Relaxed structures from a DFT study of the aqueous equilibrium [Cu(H2O)4]⁺ + NO2⁻ ⇌ [Cu(NO2)(H2O)3] + H2O; ligand, in any protonation state: nitrite

They can include metastable forms and fragments. Learned potentials proposed many of the starting structures.

A dissolved species (1 Cu, 6 H, 1 N and 5 O atoms, singlet), relaxed in B3LYP-D4 in a continuum of water:
13
pbc="F F F"
Cu -0.225 -0.404 0.147
O 0.128 -0.873 -2.567
N -0.385 -1.361 -1.531
O -0.972 -2.451 -1.638
O 1.035 -0.661 1.812
O 1.13 1.312 -1.165
O -1.441 0.921 1.222
H 1.861 -1.136 1.626
H 1.312 0.173 2.226
H 0.572 2.093 -1.3
H 0.87 0.691 -1.881
H -1.536 0.69 2.16
H -2.349 1.008 0.891

A dissolved species (1 Cu, 2 H, 1 N and 3 O atoms, singlet), relaxed in B3LYP-D4 in a continuum of water:
7
pbc="F F F"
Cu -0.005 -0.083 -0.054
O 2.395 0.492 1.138
N 1.281 -0.016 1.342
O 1.023 -0.477 2.465
O -1.271 -0.19 -1.495
H -2.208 -0.245 -1.238
H -1.216 0.52 -2.158

A dissolved species (1 Cu, 4 H, 1 N and 4 O atoms, singlet), relaxed in B3LYP-D4 in a continuum of water:
10
pbc="F F F"
Cu 0.572 -0.24 0.161
O 0.189 1.754 -1.703
N 1.087 1.088 -1.148
O 2.265 1.309 -1.461
O 0.406 -1.597 1.555
O -1.725 0.291 -0.239
H 1.137 -2.231 1.64
H -0.406 -2.13 1.523
H -1.405 0.996 -0.839
H -2.12 0.761 0.512

A dissolved species (1 Cu, 6 H, 1 N and 5 O atoms, singlet), relaxed in B3LYP-D4 in a continuum of water:
13
pbc="F F F"
Cu -0.176 -0.259 0.145
O -0.301 -1.05 -2.52
N -0.739 -1.33 -1.377
O -1.515 -2.296 -1.279
O 1.283 -0.601 1.624
O 1.232 1.025 -1.467
O -1.034 1.344 1.191
H 1.006 -0.356 2.522
H 1.569 -1.526 1.696
H 0.819 1.888 -1.618
H 0.791 0.42 -2.103
H -0.952 1.275 2.156
H -1.984 1.466 1.03

A dissolved species with 12 outer waters (1 Cu, 30 H, 1 N and 17 O atoms, singlet), relaxed in B3LYP-D4 in a continuum of water:
49
pbc="F F F"
Cu -0.693 0.085 -0.815
O -1.591 -0.768 -3.31
N -1.648 -1.02 -2.093
O -2.352 -2.001 -1.744
O 1.036 -0.157 0.304
O -0.123 1.586 -2.694
O -1.426 1.665 0.426
H 1.128 0.668 0.855
H 0.918 -0.928 0.906
H -0.786 2.281 -2.47
H -0.591 0.93 -3.246
H -0.616 2.005 0.879
H -1.953 1.201 1.124
O 1.202 1.812 4.16
H 2.065 1.541 4.508
H 0.691 0.97 4.052
O 1.437 -3.31 -1.074
H 1.975 -4.111 -1.156
H 2.042 -2.568 -1.302
O -2.232 -2.314 1.033
H -2.303 -2.231 0.054
H -1.277 -2.477 1.201
O 2.856 3.384 -0.184
H 2.809 2.784 -0.975
H 3.783 3.359 0.098
O 2.926 -0.935 -1.443
H 2.324 -0.603 -0.729
H 3.793 -1.036 -1.022
O -3.736 -3.475 -3.722
H -3.242 -2.945 -3.057
H -4.187 -4.157 -3.202
O -0.293 -0.448 3.731
H 0.144 -1.06 3.117
H -1.137 -0.216 3.277
O -2.036 3.296 -1.699
H -1.934 2.823 -0.841
H -1.772 4.211 -1.521
O 2.602 1.759 -2.373
H 1.63 1.727 -2.533
H 2.831 0.836 -2.134
O -2.59 0.052 2.251
H -3.468 0.124 2.655
H -2.563 -0.831 1.786
O 1.024 2.232 1.469
H 1.225 2.217 2.434
H 1.737 2.72 0.988
O 0.53 -2.6 1.39
H 0.956 -3.103 2.1
H 0.885 -2.973 0.54

A dissolved species with 12 outer waters (1 Cu, 26 H, 1 N and 15 O atoms, singlet), relaxed in B3LYP-D4 in a continuum of water:
43
pbc="F F F"
Cu -0.322 -0.358 -1.882
O 2.166 0.642 -2.551
N 1.381 -0.302 -2.727
O 1.716 -1.217 -3.5
O -2.055 -0.55 -1.124
H -2.18 -0.07 -0.253
H -2.816 -0.305 -1.724
O 2.877 -2.106 -0.041
H 3.697 -2.397 0.386
H 2.815 -1.142 0.149
O 2.354 0.598 0.305
H 2.53 1.376 0.897
H 2.265 0.935 -0.605
O -1.804 3.419 1.325
H -2.436 3.794 0.693
H -1.934 2.441 1.268
O 1.092 1.114 3.946
H 1.645 0.601 4.555
H 0.78 0.464 3.27
O 0.745 4.333 0.915
H -0.176 3.983 1.021
H 0.904 4.329 -0.041
O 0.255 -0.362 1.788
H 0.271 -1.343 1.634
H 0.933 -0.007 1.164
O -2.107 0.681 1.212
H -1.23 0.285 1.495
H -2.763 0.358 1.849
O 0.512 -2.996 1.133
H 1.363 -2.796 0.679
H -0.139 -3.163 0.41
O 2.57 2.622 2.099
H 1.917 3.256 1.717
H 2.082 2.155 2.816
O -4.036 0.056 -2.793
H -4.131 1.013 -2.929
H -4.909 -0.235 -2.484
O -1.383 -3.376 -0.865
H -1.796 -2.492 -0.896
H -0.881 -3.437 -1.712
O 0.086 -3.521 -3.228
H -0.502 -3.557 -3.998
H 0.643 -2.726 -3.376
